Relaxed surfaces of CaS2Ag2 (P-3m1)

Miller indices refer to the conventional cell with roughly a = 4.2 Å, c = 6.5 Å. A slab's termination, or an adsorbate's site, needn't be the most stable one. Unless it was free, the lattice is the bulk crystal's, which may come from another functional.

A (0001) slab (4 Ag, 2 Ca and 4 S atoms), relaxed in r2SCAN:
10
Lattice="4.1747 0 0 -2.0873 3.6154 0 0 0 27.1128" pbc="T T F"
Ag 0 2.41 7.868
S 2.087 1.205 8.507
Ca 0 0 10.122
S 0 2.41 11.665
Ag 2.087 1.205 12.737
Ag 0 2.41 14.376
S 2.087 1.205 15.448
Ca 0 0 16.99
S 0 2.41 18.606
Ag 2.087 1.205 19.245

A (01-12) slab (12 Ag, 6 Ca and 12 S atoms), relaxed in r2SCAN:
30
Lattice="4.1747 0 0 0 9.969 0 0 0 28.0396" pbc="T T F"
S 2.087 1.925 7.464
Ag 0 3.265 7.748
Ca 0 0.066 7.843
S 2.087 8.077 7.907
Ag 0 6.763 8.479
S 0 4.576 9.938
Ca 2.087 2.558 10.245
Ag 2.087 6.039 10.238
Ag 2.087 8.897 10.34
S 0 0.653 10.594
S 2.087 7.203 12.516
Ag 0 8.813 12.481
Ca 0 5.226 12.79
Ag 0 1.7 13.017
S 2.087 3.31 13.049
Ag 2.087 1.443 15.022
S 0 9.802 14.991
Ca 2.087 7.886 15.25
S 0 5.908 15.524
Ag 2.087 4.299 15.559
S 2.087 2.49 17.446
Ag 0 4.215 17.699
Ca 0 0.584 17.795
Ag 0 7.073 17.802
S 2.087 8.536 18.101
Ag 2.087 6.348 19.56
S 0 5.035 20.133
Ca 2.087 3.077 20.196
Ag 2.087 9.846 20.291
S 0 1.217 20.575

A (01-13) slab (12 Ag, 6 Ca and 12 S atoms), relaxed in r2SCAN:
30
Lattice="4.1747 0 0 -2.0873 12.8349 0 0 0 26.5277" pbc="T T F"
S 2.087 1.781 7.716
Ag 0 3.163 7.776
Ca 0 0.054 8.473
S 0 10.969 8.944
S 0 4.95 9.577
Ag 2.087 6.314 9.68
Ag 2.087 9.784 9.727
Ca 2.087 3.006 10.284
S 0 1.193 11.047
Ag 0 12.336 11.13
S 2.087 7.967 11.614
Ag 0 9.509 11.619
Ca 0 6.054 12.228
S 2.087 4.232 12.884
Ag 2.087 12.604 13.236
Ag 0 2.672 13.292
S 0 11.044 13.644
Ca 2.087 9.222 14.3
Ag 2.087 5.767 14.909
S 0 7.309 14.913
Ag 2.087 2.94 15.398
S 0 1.248 15.481
Ca 0 12.27 16.244
Ag 0 5.492 16.8
Ag 0 8.962 16.848
S 2.087 10.326 16.951
S 2.087 4.306 17.583
Ca 0 2.387 18.055
S 2.087 0.66 18.811
Ag 2.087 12.113 18.751
